Relaxed structures from a DFT study of gaseous RhHCl; name: chlorohydridorhodium

They can include metastable forms and fragments. An ion may have rearranged or come apart. Learned potentials proposed many of the starting structures.

The neutral form of RhHCl (1 Cl, 1 H and 1 Rh atoms, doublet), relaxed in ωB97X-D3(BJ):
3
pbc="F F F"
Rh 0.029 -0.668 0.558
H 1.243 0.162 0.23
Cl -1.272 0.506 -0.789

The cation of RhHCl (1 Cl, 1 H and 1 Rh atoms, charge +1, triplet), relaxed in ωB97X-D3(BJ):
3
pbc="F F F"
Rh 1.059 -0.894 1.133
H -0.252 0.902 -0.927
Cl -0.807 -0.008 -0.206

The anion of RhHCl (1 Cl, 1 H and 1 Rh atoms, charge -1, triplet), relaxed in ωB97X-D3(BJ):
3
pbc="F F F"
Rh -0.093 0.233 0.086
H -0.68 1.679 0.613
Cl 0.773 -1.912 -0.699
